Relaxed structures: I4/mmm In(110) on Fm-3m RbI(100)

5 cells of In(110) on 2 of RbI(100), with [1-13] along [001]; the film is strained by −1.1% and −2.0% in the plane and +3.6% along its normal. The learned potential PET-MAD placed the film on the substrate, for up to three pairs of terminations. DFT then relaxed up to 6 Å on each side of the interface, with the rest of the substrate held and the rest of the film rigid, and the same atoms of each slab alone.

The interface (I10In25Rb10), relaxed in r2SCAN+rVV10:
45
Lattice="5.1726 5.1726 0 -5.1726 5.1726 0 0 0 40.96" pbc="T T F"
Rb 0.001 0.005 6.632
I -2.587 2.59 6.608
I 2.586 2.59 6.608
Rb 0.001 5.177 6.632
Rb -2.576 2.596 10.27
Rb 2.597 2.596 10.27
I -0.005 5.175 10.278
I 5.168 5.175 10.278
Rb 0 0 13.935
I -2.586 2.586 13.935
I 2.586 2.586 13.935
Rb 0 5.173 13.935
Rb 2.589 7.747 17.545
I -5.162 5.168 17.585
I -0.001 5.164 17.588
Rb -2.58 7.758 17.584
I 2.588 2.598 21.203
Rb -5.146 5.165 21.231
Rb -0.021 5.164 21.239
I 2.587 7.728 21.158
In 2.238 7.747 24.528
In -1.962 5.628 24.796
In -0.836 8.688 24.79
In 0.107 1.567 24.861
In 1.273 4.663 24.869
In 2.228 2.521 27.252
In -0.88 3.601 27.276
In -3.989 4.567 27.268
In 3.286 5.659 27.283
In 0.17 6.664 27.277
In 0.656 2.981 30
In -2.448 4.015 30
In 4.794 5.05 30
In 1.69 6.084 30
In -1.413 7.119 30
In -1.416 1.938 32.381
In 2.723 4.007 32.381
In -0.381 5.042 32.381
In -3.485 6.076 32.381
In 0.653 8.145 32.381
In 0.654 2.975 34.776
In -2.45 4.01 34.776
In 4.792 5.044 34.776
In 1.688 6.079 34.776
In -1.415 7.113 34.776

The strained slab of I4/mmm In(110) alone (In25), relaxed in r2SCAN+rVV10:
25
Lattice="5.1726 5.1726 0 -5.1726 5.1726 0 0 0 23.04" pbc="T T F"
In 0.158 1.656 6.396
In 1.195 4.758 6.4
In -1.907 5.798 6.392
In 2.232 7.865 6.393
In -0.874 8.899 6.389
In 2.239 2.692 8.9
In -0.868 3.728 8.901
In -3.97 4.761 8.895
In 3.272 5.796 8.901
In 0.167 6.832 8.896
In 0.221 1.708 11.524
In 1.256 4.811 11.524
In -1.848 5.846 11.524
In 2.29 7.915 11.524
In -0.814 8.949 11.524
In 2.288 2.734 13.905
In -0.816 3.769 13.905
In -3.919 4.803 13.905
In 3.322 5.838 13.905
In 0.219 6.872 13.905
In 0.219 1.702 16.3
In 1.253 4.806 16.3
In -1.85 5.84 16.3
In 2.288 7.909 16.3
In -0.816 8.944 16.3
